Relaxed structures from a DFT study of an adlayer of NH2 on Al/Ir-terminated IrAl(110)

They can include metastable forms and reference structures, such as a clean host or a free molecule. Learned potentials proposed many of the starting structures, and made any amorphous part.

A slab (Al32H16Ir32N8), relaxed in rev-vdW-DF2 with the first 32 atoms held:
88
Lattice="10.4141 0 0 -3.4714 9.8185 0 0 0 22.5" pbc="T T F"
Ir 0.868 1.227 6
Al 3.471 1.227 6
Ir 6.075 1.227 6
Al 8.678 1.227 6
Al 0 3.682 6
Ir 2.603 3.682 6
Al 5.207 3.682 6
Ir 7.81 3.682 6
Ir -0.868 6.136 6
Al 1.736 6.136 6
Ir 4.339 6.136 6
Al 6.943 6.136 6
Al -1.736 8.591 6
Ir 0.868 8.591 6
Al 3.471 8.591 6
Ir 6.075 8.591 6
Al 0 0 8.126
Ir 2.603 0 8.126
Al 5.207 0 8.126
Ir 7.81 0 8.126
Ir -0.868 2.455 8.126
Al 1.736 2.455 8.126
Ir 4.339 2.455 8.126
Al 6.943 2.455 8.126
Al -1.736 4.909 8.126
Ir 0.868 4.909 8.126
Al 3.471 4.909 8.126
Ir 6.075 4.909 8.126
Ir -2.603 7.364 8.126
Al 0 7.364 8.126
Ir 2.603 7.364 8.126
Al 5.207 7.364 8.126
Ir 0.86 1.226 10.242
Ir 6.075 1.233 10.227
Ir 2.59 3.69 10.235
Ir 7.803 3.684 10.227
Ir -0.898 6.14 10.188
Al 1.707 6.117 10.245
Ir 4.333 6.136 10.223
Al 6.942 6.147 10.245
Al -1.734 8.633 10.239
Ir 0.876 8.608 10.209
Al 8.67 1.213 10.271
Al 3.482 1.263 10.253
Al -0.032 3.662 10.267
Al 5.221 3.708 10.269
Al 3.458 8.578 10.254
Ir 6.071 8.607 10.253
Ir 7.627 0.014 12.268
Ir 2.537 0.158 12.258
Ir 9.331 2.488 12.285
Ir 4.256 2.637 12.276
Ir 0.673 4.924 12.276
Ir 6.01 5.115 12.29
Al -0.067 7.344 12.331
Ir -2.523 7.427 12.25
Ir 2.41 7.363 12.259
Al 5.148 7.446 12.445
Al 6.845 2.44 12.513
Al 1.711 2.521 12.514
Al 3.47 4.993 12.512
Al 1.652 9.792 12.517
Al 8.605 4.923 12.617
Al 0.062 0.065 12.824
N 5.613 2.445 14.025
N 1.316 3.709 14.009
N 3.031 6.146 14.014
N 4.705 8.598 14.005
N 0.399 9.743 14.03
N 9.882 1.397 14.102
N 7.34 4.915 14.08
N -2.961 8.388 14.121
H 3.81 8.457 14.473
H 3.653 0.716 14.64
H 9.02 1.277 14.638
H 5.522 1.601 14.598
H 5.411 3.267 14.597
H 0.483 3.655 14.598
H 2.1 4.059 14.566
H 2.188 6.059 14.583
H 3.802 6.499 14.589
H -2.09 8.571 14.622
H 0.345 8.874 14.57
H 0.185 1.795 14.714
H 7.223 4.081 14.662
H 7.257 5.749 14.665
H 6.824 7.862 14.733
H 5.351 9.045 14.659

A slab (Al32H18Ir32N9), relaxed in rev-vdW-DF2 with the first 32 atoms held:
91
Lattice="10.4141 0 0 -3.4714 9.8185 0 0 0 22.5" pbc="T T F"
Ir 0.868 1.227 6
Al 3.471 1.227 6
Ir 6.075 1.227 6
Al 8.678 1.227 6
Al 0 3.682 6
Ir 2.603 3.682 6
Al 5.207 3.682 6
Ir 7.81 3.682 6
Ir -0.868 6.136 6
Al 1.736 6.136 6
Ir 4.339 6.136 6
Al 6.943 6.136 6
Al -1.736 8.591 6
Ir 0.868 8.591 6
Al 3.471 8.591 6
Ir 6.075 8.591 6
Al 0 0 8.126
Ir 2.603 0 8.126
Al 5.207 0 8.126
Ir 7.81 0 8.126
Ir -0.868 2.455 8.126
Al 1.736 2.455 8.126
Ir 4.339 2.455 8.126
Al 6.943 2.455 8.126
Al -1.736 4.909 8.126
Ir 0.868 4.909 8.126
Al 3.471 4.909 8.126
Ir 6.075 4.909 8.126
Ir -2.603 7.364 8.126
Al 0 7.364 8.126
Ir 2.603 7.364 8.126
Al 5.207 7.364 8.126
Ir 0.865 1.225 10.241
Ir 6.078 1.235 10.224
Al 3.486 1.264 10.25
Ir 7.806 3.676 10.219
Ir -0.875 6.14 10.239
Al 1.708 6.131 10.248
Ir 4.332 6.128 10.213
Al 6.933 6.149 10.217
Al -1.733 8.639 10.228
Ir 0.876 8.607 10.216
Al 3.463 8.585 10.24
Ir 6.054 8.616 10.216
Al 8.677 1.212 10.266
Al -0.036 3.662 10.289
Ir 2.546 3.705 10.265
Al 5.212 3.704 10.261
Ir -2.588 7.45 12.201
Ir 2.459 7.376 12.232
Ir 7.633 0.021 12.263
Ir 2.558 0.142 12.257
Ir 9.341 2.463 12.294
Ir 4.265 2.637 12.272
Ir 6.015 5.108 12.261
Ir 0.748 4.941 12.373
Al 8.565 4.867 12.442
Al -0.08 7.419 12.433
Al 5.179 7.463 12.428
Al 6.847 2.43 12.514
Al 1.714 2.481 12.481
Al 3.503 5.004 12.504
Al 1.665 9.778 12.543
Al 0.123 0.011 12.88
N 5.619 2.468 14.026
N 1.415 3.633 14.01
N 7.426 4.929 14.016
N 3.151 6.151 14.024
N -0.013 6.284 14.011
N 4.737 8.608 13.996
N 9.897 1.366 14.1
N 0.411 9.769 14.057
N -2.903 8.321 14.176
H 2.232 3.94 14.547
H -0.858 5.95 14.49
H 3.969 6.488 14.54
H 3.841 8.458 14.462
H 3.645 0.765 14.629
H 9.037 1.241 14.637
H 5.518 1.636 14.614
H 5.436 3.305 14.583
H 0.593 3.612 14.62
H 7.327 4.101 14.612
H 7.294 5.774 14.576
H 0.321 8.922 14.628
H 0.2 1.765 14.714
H 2.403 5.987 14.7
H 0.732 6.368 14.709
H -2.011 8.423 14.665
H 5.382 9.04 14.662
H 6.857 7.815 14.78

A slab (Al32H18Ir32N9), relaxed in rev-vdW-DF2 with the first 32 atoms held:
91
Lattice="10.4141 0 0 -3.4714 9.8185 0 0 0 22.5" pbc="T T F"
Ir 0.868 1.227 6
Al 3.471 1.227 6
Ir 6.075 1.227 6
Al 8.678 1.227 6
Al 0 3.682 6
Ir 2.603 3.682 6
Al 5.207 3.682 6
Ir 7.81 3.682 6
Ir -0.868 6.136 6
Al 1.736 6.136 6
Ir 4.339 6.136 6
Al 6.943 6.136 6
Al -1.736 8.591 6
Ir 0.868 8.591 6
Al 3.471 8.591 6
Ir 6.075 8.591 6
Al 0 0 8.126
Ir 2.603 0 8.126
Al 5.207 0 8.126
Ir 7.81 0 8.126
Ir -0.868 2.455 8.126
Al 1.736 2.455 8.126
Ir 4.339 2.455 8.126
Al 6.943 2.455 8.126
Al -1.736 4.909 8.126
Ir 0.868 4.909 8.126
Al 3.471 4.909 8.126
Ir 6.075 4.909 8.126
Ir -2.603 7.364 8.126
Al 0 7.364 8.126
Ir 2.603 7.364 8.126
Al 5.207 7.364 8.126
Ir 0.868 1.211 10.23
Ir 6.081 1.231 10.226
Al -0.03 3.65 10.247
Ir 2.598 3.685 10.219
Ir 7.809 3.673 10.225
Ir -0.883 6.137 10.193
Al 1.689 6.127 10.243
Ir 4.337 6.136 10.216
Al 6.958 6.145 10.241
Ir 0.881 8.607 10.208
Ir 6.078 8.604 10.245
Al 8.675 1.202 10.269
Al 3.492 1.259 10.252
Al 5.226 3.711 10.261
Al -1.695 8.615 10.258
Al 3.456 8.576 10.251
Ir 0.69 4.896 12.232
Ir -2.486 7.408 12.232
Ir 2.387 7.363 12.237
Ir 7.625 0.004 12.263
Ir 2.559 0.173 12.26
Ir 9.349 2.463 12.274
Ir 4.269 2.656 12.261
Ir 6.017 5.113 12.275
Al 5.16 7.439 12.434
Al 6.856 2.431 12.491
Al 1.717 2.521 12.504
Al 3.464 5.003 12.495
Al 1.642 9.751 12.548
Al 8.617 4.91 12.559
Al 0.106 0.021 12.849
Al -0.057 7.224 12.976
N 3.861 0.092 14.033
N 5.637 2.471 14.002
N 1.326 3.693 14.006
N 7.37 4.904 14.044
N 3.021 6.142 13.997
N 4.706 8.587 13.989
N 9.902 1.376 14.084
N -2.951 8.351 14.116
H 3.807 8.431 14.447
H 3.676 0.976 14.51
H 9.045 1.249 14.626
H 5.533 1.632 14.58
H 5.452 3.302 14.567
H 0.485 3.665 14.584
H 2.102 4.06 14.563
H 7.258 4.07 14.627
H 7.284 5.738 14.63
H 2.174 6.039 14.561
H 3.788 6.488 14.582
H -2.071 8.421 14.64
H 0.132 9.121 14.649
H 0.205 1.783 14.691
H 6.793 7.827 14.683
H 5.342 9.026 14.657
N -0.119 7.249 14.882
H -0.745 6.564 15.313
H 0.735 7.27 15.445

A slab (Al32H18Ir32N9), relaxed in rev-vdW-DF2 with the first 32 atoms held:
91
Lattice="10.4141 0 0 -3.4714 9.8185 0 0 0 22.5" pbc="T T F"
Ir 0.868 1.227 6
Al 3.471 1.227 6
Ir 6.075 1.227 6
Al 8.678 1.227 6
Al 0 3.682 6
Ir 2.603 3.682 6
Al 5.207 3.682 6
Ir 7.81 3.682 6
Ir -0.868 6.136 6
Al 1.736 6.136 6
Ir 4.339 6.136 6
Al 6.943 6.136 6
Al -1.736 8.591 6
Ir 0.868 8.591 6
Al 3.471 8.591 6
Ir 6.075 8.591 6
Al 0 0 8.126
Ir 2.603 0 8.126
Al 5.207 0 8.126
Ir 7.81 0 8.126
Ir -0.868 2.455 8.126
Al 1.736 2.455 8.126
Ir 4.339 2.455 8.126
Al 6.943 2.455 8.126
Al -1.736 4.909 8.126
Ir 0.868 4.909 8.126
Al 3.471 4.909 8.126
Ir 6.075 4.909 8.126
Ir -2.603 7.364 8.126
Al 0 7.364 8.126
Ir 2.603 7.364 8.126
Al 5.207 7.364 8.126
Ir 0.87 1.231 10.228
Ir 7.813 3.672 10.221
Ir -0.871 6.141 10.245
Al 1.712 6.132 10.244
Ir 4.332 6.109 10.193
Al 6.947 6.151 10.212
Al -1.731 8.642 10.244
Ir 0.879 8.611 10.23
Al 3.455 8.602 10.232
Ir 6.062 8.633 10.169
Al 3.478 1.242 10.285
Ir 6.059 1.227 10.269
Al 8.684 1.225 10.264
Al -0.025 3.662 10.295
Ir 2.552 3.699 10.27
Al 5.207 3.688 10.26
Ir -2.566 7.42 12.215
Ir 2.5 7.389 12.217
Al 5.209 7.411 12.244
Ir 2.493 0.124 12.297
Ir 9.367 2.456 12.316
Ir 4.271 2.616 12.286
Ir 6.036 5.088 12.254
Ir 4.399 9.711 12.261
Al 6.872 2.447 12.44
Al 8.589 4.859 12.443
Ir 0.772 4.953 12.374
Al -0.044 7.44 12.432
Al 1.707 2.478 12.491
Al 3.519 5.011 12.524
Al 1.706 9.709 12.866
Al 6.921 9.789 13.014
N 5.636 2.514 14.003
N 1.455 3.665 14.017
N 7.446 4.929 14.013
N 3.236 6.242 14.033
N 0.007 6.298 14.008
N 0.21 9.747 14.14
N 3.262 9.809 14.116
N -0.489 1.435 14.186
N 7.329 8.264 14.188
H 5.498 3.417 14.458
H 2.281 3.975 14.54
H -0.837 5.96 14.486
H 4.091 6.566 14.497
H 0.64 3.674 14.638
H 7.366 4.101 14.612
H 7.309 5.777 14.567
H 3.402 8.924 14.607
H 3.468 0.756 14.702
H 7.008 0.753 14.742
H 5.418 1.774 14.675
H 0.752 6.38 14.706
H 6.56 7.823 14.704
H 0.047 8.916 14.719
H 9.099 1.306 14.773
H 0.254 1.848 14.757
H 2.512 6.155 14.752
H -2.265 8.326 14.799

A slab (Al32H18Ir32N9), relaxed in rev-vdW-DF2 with the first 32 atoms held:
91
Lattice="10.4141 0 0 -3.4714 9.8185 0 0 0 22.5" pbc="T T F"
Ir 0.868 1.227 6
Al 3.471 1.227 6
Ir 6.075 1.227 6
Al 8.678 1.227 6
Al 0 3.682 6
Ir 2.603 3.682 6
Al 5.207 3.682 6
Ir 7.81 3.682 6
Ir -0.868 6.136 6
Al 1.736 6.136 6
Ir 4.339 6.136 6
Al 6.943 6.136 6
Al -1.736 8.591 6
Ir 0.868 8.591 6
Al 3.471 8.591 6
Ir 6.075 8.591 6
Al 0 0 8.126
Ir 2.603 0 8.126
Al 5.207 0 8.126
Ir 7.81 0 8.126
Ir -0.868 2.455 8.126
Al 1.736 2.455 8.126
Ir 4.339 2.455 8.126
Al 6.943 2.455 8.126
Al -1.736 4.909 8.126
Ir 0.868 4.909 8.126
Al 3.471 4.909 8.126
Ir 6.075 4.909 8.126
Ir -2.603 7.364 8.126
Al 0 7.364 8.126
Ir 2.603 7.364 8.126
Al 5.207 7.364 8.126
Ir 0.856 1.249 10.205
Ir 6.072 1.241 10.224
Al 8.638 1.22 10.233
Al 3.494 1.267 10.245
Al -0.016 3.675 10.226
Ir 2.606 3.681 10.221
Ir 7.784 3.695 10.234
Al 1.71 6.099 10.249
Ir 4.341 6.132 10.224
Ir 0.869 8.595 10.212
Al 3.451 8.569 10.219
Al 5.224 3.7 10.275
Ir -0.914 6.169 10.255
Al 6.939 6.157 10.278
Al -1.728 8.632 10.259
Ir 6.101 8.578 10.286
Ir 7.61 -0.001 12.228
Ir 2.577 0.174 12.242
Ir 9.468 2.4 12.238
Ir 2.438 7.358 12.231
Ir 4.248 2.642 12.28
Ir 0.657 4.865 12.264
Ir 5.997 5.092 12.299
Al 10.354 0.149 12.409
Al 8.568 4.889 12.432
Al 0.021 7.345 12.433
Ir -2.543 7.551 12.404
Al 3.44 4.984 12.506
Al 5.143 7.425 12.482
Al 1.666 9.815 12.497
Al 1.692 2.485 12.599
Al 6.932 2.333 12.866
N 7.361 4.934 14.021
N 3.005 6.128 14.02
N -1.071 7.124 13.997
N 4.602 8.614 14.011
N 7.245 8.915 13.985
N 0.431 9.785 14.016
N 5.458 2.495 14.103
N 1.276 3.684 14.058
N 8.499 2.41 14.18
H -1.047 6.189 14.415
H 3.679 8.438 14.411
H -2.318 9.281 14.421
H 7.253 5.816 14.521
H 3.68 0.77 14.606
H 5.283 3.354 14.629
H 0.461 3.474 14.638
H 2.022 4.074 14.641
H 2.147 6.054 14.569
H 3.767 6.473 14.612
H 0.389 8.927 14.573
H 8.699 1.536 14.669
H 5.312 1.692 14.722
H 7.154 4.169 14.667
H -1.258 7.805 14.738
H 6.686 8.406 14.673
H 5.137 9.166 14.682
H 8.775 3.189 14.784

A slab (Al32H20Ir32N10), relaxed in rev-vdW-DF2 with the first 32 atoms held:
94
Lattice="10.4141 0 0 -3.4714 9.8185 0 0 0 22.5" pbc="T T F"
Ir 0.868 1.227 6
Al 3.471 1.227 6
Ir 6.075 1.227 6
Al 8.678 1.227 6
Al 0 3.682 6
Ir 2.603 3.682 6
Al 5.207 3.682 6
Ir 7.81 3.682 6
Ir -0.868 6.136 6
Al 1.736 6.136 6
Ir 4.339 6.136 6
Al 6.943 6.136 6
Al -1.736 8.591 6
Ir 0.868 8.591 6
Al 3.471 8.591 6
Ir 6.075 8.591 6
Al 0 0 8.126
Ir 2.603 0 8.126
Al 5.207 0 8.126
Ir 7.81 0 8.126
Ir -0.868 2.455 8.126
Al 1.736 2.455 8.126
Ir 4.339 2.455 8.126
Al 6.943 2.455 8.126
Al -1.736 4.909 8.126
Ir 0.868 4.909 8.126
Al 3.471 4.909 8.126
Ir 6.075 4.909 8.126
Ir -2.603 7.364 8.126
Al 0 7.364 8.126
Ir 2.603 7.364 8.126
Al 5.207 7.364 8.126
Ir 0.862 1.237 10.245
Ir 6.066 1.199 10.226
Al 8.671 1.239 10.21
Al 0.011 3.732 10.23
Ir 2.616 3.689 10.214
Al 5.19 3.665 10.23
Ir 7.792 3.701 10.206
Ir -0.868 6.128 10.236
Ir 4.335 6.139 10.193
Al 6.917 6.13 10.248
Al 1.754 6.163 10.237
Ir 6.087 8.596 10.2
Al 3.456 1.22 10.259
Al -1.762 8.579 10.281
Ir 0.812 8.63 10.312
Al 3.5 8.609 10.265
Ir -0.853 2.55 12.197
Ir 4.206 2.47 12.24
Ir 5.934 4.902 12.231
Ir 2.751 7.373 12.242
Ir 7.785 0.181 12.253
Ir 0.848 5.048 12.267
Ir 7.602 7.348 12.263
Ir 2.497 0.036 12.365
Al 1.673 2.516 12.409
Al 6.905 2.519 12.432
Al -0.038 7.368 12.425
Al 6.837 9.709 12.45
Al 3.437 4.895 12.613
Al 1.885 9.796 12.819
Al -1.601 4.925 12.862
Al 5.157 7.213 13.005
N 9.169 0.109 14.008
N 1.704 1.374 13.985
N 6.503 3.698 13.991
N -0.411 8.524 13.977
N 4.841 1.368 14.053
N 2.148 4.813 14.092
N 8.159 6.258 14.084
N 2.298 8.326 14.131
N -1.155 3.42 14.16
H 0.847 1.046 14.447
H -1.313 8.431 14.445
H 9.047 1.01 14.474
H 5.6 3.613 14.459
H 5.63 1.733 14.596
H -0.258 3.533 14.638
H 7.152 4.153 14.636
H 7.29 6.132 14.61
H 3.191 8.412 14.631
H 0.267 8.921 14.633
H 5.436 9.16 14.647
H 4.09 1.185 14.722
H 2.43 1.455 14.702
H 2.027 3.962 14.651
H 1.989 5.623 14.696
H -1.536 6.636 14.709
H 1.674 7.753 14.704
H 8.605 2.936 14.78
N 5.106 7.269 14.913
H 4.451 6.627 15.368
H 5.938 7.322 15.504

A slab (Al32H20Ir32N10), relaxed in rev-vdW-DF2 with the first 32 atoms held:
94
Lattice="10.4141 0 0 -3.4714 9.8185 0 0 0 22.5" pbc="T T F"
Ir 0.868 1.227 6
Al 3.471 1.227 6
Ir 6.075 1.227 6
Al 8.678 1.227 6
Al 0 3.682 6
Ir 2.603 3.682 6
Al 5.207 3.682 6
Ir 7.81 3.682 6
Ir -0.868 6.136 6
Al 1.736 6.136 6
Ir 4.339 6.136 6
Al 6.943 6.136 6
Al -1.736 8.591 6
Ir 0.868 8.591 6
Al 3.471 8.591 6
Ir 6.075 8.591 6
Al 0 0 8.126
Ir 2.603 0 8.126
Al 5.207 0 8.126
Ir 7.81 0 8.126
Ir -0.868 2.455 8.126
Al 1.736 2.455 8.126
Ir 4.339 2.455 8.126
Al 6.943 2.455 8.126
Al -1.736 4.909 8.126
Ir 0.868 4.909 8.126
Al 3.471 4.909 8.126
Ir 6.075 4.909 8.126
Ir -2.603 7.364 8.126
Al 0 7.364 8.126
Ir 2.603 7.364 8.126
Al 5.207 7.364 8.126
Ir 0.867 1.226 10.229
Ir 6.082 1.234 10.215
Al 3.483 1.252 10.228
Ir 7.779 3.71 10.249
Ir -0.858 6.122 10.236
Ir 4.343 6.124 10.246
Al 6.931 6.155 10.239
Al -1.741 8.632 10.22
Ir 0.867 8.597 10.201
Al 3.46 8.592 10.243
Ir 6.057 8.614 10.197
Al 8.677 1.213 10.268
Al -0.027 3.653 10.295
Ir 2.554 3.697 10.261
Al 5.202 3.694 10.258
Al 1.714 6.135 10.26
Ir 2.554 0.13 12.236
Ir 4.281 2.569 12.245
Ir -2.581 7.439 12.199
Ir 7.644 0.031 12.258
Ir 9.362 2.445 12.297
Ir 2.507 7.379 12.278
Ir 0.808 4.912 12.389
Al 8.63 4.875 12.419
Al 3.446 4.988 12.449
Ir 6.048 5.001 12.363
Al -0.07 7.387 12.401
Al 5.23 7.493 12.361
Al 6.859 2.395 12.52
Al 1.729 2.466 12.505
Al 1.662 9.77 12.494
Al -3.291 9.758 12.974
N 4.896 8.603 13.909
N 5.652 2.315 14.044
N 7.533 4.831 14.01
N 4.576 5.301 13.999
N 0.007 6.238 13.972
N 0.399 9.721 14.02
N 9.927 1.347 14.104
N 1.472 3.628 14.057
N -2.785 8.252 14.238
N 2.621 7.399 14.444
H 4.009 8.266 14.392
H -0.827 5.898 14.463
H 4.598 6.214 14.47
H 3.657 0.726 14.587
H 9.066 1.212 14.638
H 5.608 1.428 14.555
H 2.297 3.94 14.578
H 7.479 3.982 14.582
H 7.355 5.657 14.59
H 0.791 6.31 14.624
H 0.232 8.888 14.594
H 5.541 8.99 14.599
H 0.216 1.775 14.714
H 5.536 3.064 14.73
H 0.658 3.649 14.681
H 4.775 4.587 14.703
H -1.874 8.287 14.701
H 6.978 7.737 14.837
H 2.631 6.478 14.891
H 1.896 7.959 14.896

A slab (Al32H20Ir32N10), relaxed in rev-vdW-DF2 with the first 32 atoms held:
94
Lattice="10.4141 0 0 -3.4714 9.8185 0 0 0 22.5" pbc="T T F"
Ir 0.868 1.227 6
Al 3.471 1.227 6
Ir 6.075 1.227 6
Al 8.678 1.227 6
Al 0 3.682 6
Ir 2.603 3.682 6
Al 5.207 3.682 6
Ir 7.81 3.682 6
Ir -0.868 6.136 6
Al 1.736 6.136 6
Ir 4.339 6.136 6
Al 6.943 6.136 6
Al -1.736 8.591 6
Ir 0.868 8.591 6
Al 3.471 8.591 6
Ir 6.075 8.591 6
Al 0 0 8.126
Ir 2.603 0 8.126
Al 5.207 0 8.126
Ir 7.81 0 8.126
Ir -0.868 2.455 8.126
Al 1.736 2.455 8.126
Ir 4.339 2.455 8.126
Al 6.943 2.455 8.126
Al -1.736 4.909 8.126
Ir 0.868 4.909 8.126
Al 3.471 4.909 8.126
Ir 6.075 4.909 8.126
Ir -2.603 7.364 8.126
Al 0 7.364 8.126
Ir 2.603 7.364 8.126
Al 5.207 7.364 8.126
Ir 6.076 1.234 10.213
Al 3.479 1.256 10.244
Al 5.202 3.696 10.246
Ir 7.81 3.681 10.247
Ir -0.857 6.132 10.225
Al 1.72 6.132 10.237
Ir 4.336 6.136 10.191
Al 6.933 6.157 10.216
Al -1.731 8.629 10.235
Ir 0.882 8.605 10.208
Al 3.473 8.594 10.231
Ir 6.068 8.616 10.24
Ir 0.817 1.236 10.283
Al 8.666 1.215 10.289
Al -0.031 3.674 10.291
Ir 2.551 3.694 10.258
Ir -2.527 7.365 12.211
Ir 2.487 7.381 12.212
Ir 7.628 0.028 12.263
Ir 2.583 0.119 12.255
Ir 4.273 2.614 12.266
Ir 6.027 5.041 12.274
Al 6.824 2.416 12.424
Ir 9.424 2.487 12.387
Ir 0.814 4.919 12.36
Al 8.548 4.939 12.431
Al -0.038 7.4 12.441
Al 5.213 7.431 12.392
Al 1.751 2.453 12.483
Al 3.496 4.993 12.456
Al 1.677 9.761 12.551
Al -3.291 9.691 12.854
N 4.777 8.584 13.923
N -0.38 1.256 14.045
N 5.694 2.392 13.992
N 1.54 3.617 14.014
N 8.684 3.789 14.005
N 3.203 6.159 13.977
N 0.071 6.279 14.014
N 0.422 9.749 14.061
N 7.489 8.199 14.185
N 6.024 5.464 14.394
H 3.91 8.403 14.429
H 7.847 3.432 14.483
H 2.407 3.902 14.482
H -0.787 5.992 14.498
H 4.044 6.47 14.479
H 3.662 0.747 14.631
H 9.186 1.122 14.605
H 5.617 1.548 14.567
H 5.579 3.227 14.572
H 0.319 8.903 14.63
H 5.487 8.895 14.591
H 0.363 1.621 14.651
H 0.799 3.587 14.721
H -0.978 3.826 14.698
H 2.469 6.002 14.666
H 0.814 6.377 14.713
H 6.898 7.495 14.65
H -2.035 8.269 14.683
H 6.911 5.207 14.84
H 5.284 4.976 14.914

A slab (Al32H24Ir32N12), relaxed in rev-vdW-DF2 with the first 32 atoms held:
100
Lattice="10.4141 0 0 -3.4714 9.8185 0 0 0 22.5" pbc="T T F"
Ir 0.868 1.227 6
Al 3.471 1.227 6
Ir 6.075 1.227 6
Al 8.678 1.227 6
Al 0 3.682 6
Ir 2.603 3.682 6
Al 5.207 3.682 6
Ir 7.81 3.682 6
Ir -0.868 6.136 6
Al 1.736 6.136 6
Ir 4.339 6.136 6
Al 6.943 6.136 6
Al -1.736 8.591 6
Ir 0.868 8.591 6
Al 3.471 8.591 6
Ir 6.075 8.591 6
Al 0 0 8.126
Ir 2.603 0 8.126
Al 5.207 0 8.126
Ir 7.81 0 8.126
Ir -0.868 2.455 8.126
Al 1.736 2.455 8.126
Ir 4.339 2.455 8.126
Al 6.943 2.455 8.126
Al -1.736 4.909 8.126
Ir 0.868 4.909 8.126
Al 3.471 4.909 8.126
Ir 6.075 4.909 8.126
Ir -2.603 7.364 8.126
Al 0 7.364 8.126
Ir 2.603 7.364 8.126
Al 5.207 7.364 8.126
Ir 0.894 1.21 10.213
Al 8.673 1.247 10.202
Al 0.016 3.71 10.247
Ir 2.629 3.671 10.214
Ir 4.328 6.139 10.178
Al 3.467 8.585 10.215
Ir 6.102 8.584 10.197
Al 3.469 1.239 10.258
Ir 6.032 1.261 10.256
Al 5.188 3.708 10.265
Ir 7.801 3.692 10.29
Ir -0.903 6.132 10.274
Al 1.775 6.119 10.268
Al 6.933 6.11 10.28
Al -1.749 8.578 10.263
Ir 0.838 8.598 10.257
Ir -0.74 2.398 12.21
Ir 4.454 9.785 12.192
Ir 4.351 2.465 12.304
Ir 5.928 4.946 12.266
Ir 0.963 4.962 12.317
Al 5.155 7.292 12.291
Ir 2.694 7.356 12.326
Ir -0.884 9.804 12.321
Al 1.759 2.482 12.371
Al 0.068 7.316 12.369
Ir 7.738 7.379 12.354
Al 1.875 9.768 12.383
Al 6.914 9.795 12.438
Al 7.103 2.362 12.595
Al -1.5 4.77 12.712
N 5.013 1.129 13.865
N 6.654 3.748 13.908
Al 3.398 5.503 13.92
N -0.14 8.479 13.9
N 1.847 1.299 13.969
N 3.649 3.576 13.998
N -2.019 6.138 13.962
N 6.993 8.649 14.028
N 7.635 0.838 14.157
N -1.087 3.319 14.153
H 0.946 1.048 14.392
H 2.795 3.154 14.384
N 2.512 8.042 14.391
H 0.752 8.71 14.378
H 4.219 0.912 14.465
H 5.793 1.412 14.47
H 7.417 4.088 14.502
N 1.517 5.156 14.457
H 7.561 6.029 14.546
H 6.137 8.297 14.477
H 8.579 0.828 14.552
H -0.179 3.4 14.608
H 5.902 3.507 14.553
H -1.264 6.507 14.551
H -0.886 8.435 14.596
H 7.079 0.156 14.686
H 2.547 1.234 14.719
H 8.724 2.739 14.743
H 4.324 3.377 14.748
H -2.686 8.633 14.745
H 0.899 5.869 14.85
H 3.472 8.021 14.754
H 1.367 4.324 15.039
H 2.028 7.361 14.987
N 4.463 6.11 15.366
H 5.357 5.633 15.505
H 4.066 6.274 16.294

A slab (Al32H24Ir32N12), relaxed in rev-vdW-DF2 with the first 32 atoms held:
100
Lattice="10.4141 0 0 -3.4714 9.8185 0 0 0 22.5" pbc="T T F"
Ir 0.868 1.227 6
Al 3.471 1.227 6
Ir 6.075 1.227 6
Al 8.678 1.227 6
Al 0 3.682 6
Ir 2.603 3.682 6
Al 5.207 3.682 6
Ir 7.81 3.682 6
Ir -0.868 6.136 6
Al 1.736 6.136 6
Ir 4.339 6.136 6
Al 6.943 6.136 6
Al -1.736 8.591 6
Ir 0.868 8.591 6
Al 3.471 8.591 6
Ir 6.075 8.591 6
Al 0 0 8.126
Ir 2.603 0 8.126
Al 5.207 0 8.126
Ir 7.81 0 8.126
Ir -0.868 2.455 8.126
Al 1.736 2.455 8.126
Ir 4.339 2.455 8.126
Al 6.943 2.455 8.126
Al -1.736 4.909 8.126
Ir 0.868 4.909 8.126
Al 3.471 4.909 8.126
Ir 6.075 4.909 8.126
Ir -2.603 7.364 8.126
Al 0 7.364 8.126
Ir 2.603 7.364 8.126
Al 5.207 7.364 8.126
Ir 0.879 1.225 10.23
Ir 6.043 1.239 10.227
Ir 2.628 3.676 10.219
Al 5.178 3.697 10.237
Ir 7.836 3.663 10.195
Ir -0.898 6.145 10.239
Ir 4.358 6.143 10.231
Ir 0.817 8.61 10.227
Al 3.477 8.579 10.245
Ir 6.086 8.588 10.239
Al 3.457 1.242 10.262
Al 8.678 1.215 10.259
Al 0.022 3.699 10.252
Al 1.775 6.111 10.268
Al 6.934 6.139 10.256
Al -1.767 8.591 10.268
Ir 6.061 4.855 12.202
Ir 2.544 0.023 12.329
Ir -0.828 2.467 12.295
Ir 4.355 2.486 12.297
Ir 0.851 4.974 12.31
Ir 2.546 7.402 12.284
Ir 4.337 9.782 12.314
Al 5.259 0.019 12.374
Al 10.293 0 12.422
Al 7.046 2.414 12.38
Al 1.72 2.533 12.355
Al -1.66 4.903 12.435
Al 0.017 7.385 12.388
Ir 7.732 7.37 12.364
Al 5.046 7.19 12.569
N 5.077 1.144 13.942
N 1.837 1.374 13.942
N 6.837 3.611 13.883
N 3.735 3.728 13.982
Al 3.066 5.571 13.967
N -1.974 6.054 13.954
N -0.217 8.551 13.953
N 7.043 8.676 13.99
H 0.938 1.146 14.386
H 5.96 1.367 14.427
N 9.355 2.708 14.4
H 7.774 3.669 14.352
N 7.723 0.254 14.451
H 4.59 3.738 14.543
N 1.322 4.854 14.459
H -1.181 6.386 14.511
N 4.848 6.381 14.517
N 2.427 7.309 14.477
H 6.247 8.266 14.489
H 0.564 8.99 14.451
H 4.332 1.15 14.642
H 3.077 3.178 14.551
H 6.17 3.389 14.625
H 7.661 5.863 14.587
H -0.981 8.438 14.623
H 2.556 1.307 14.671
H 8.815 1.894 14.735
H 5.642 5.747 14.656
H -2.618 8.779 14.676
H 1.177 3.89 14.759
H 1.476 7.47 14.802
H -0.184 2.733 14.929
H 3.039 8.027 14.861
H 3.463 9.603 14.903
H 5.092 9.701 14.905
H 0.638 5.407 14.979
H 4.757 6.947 15.374
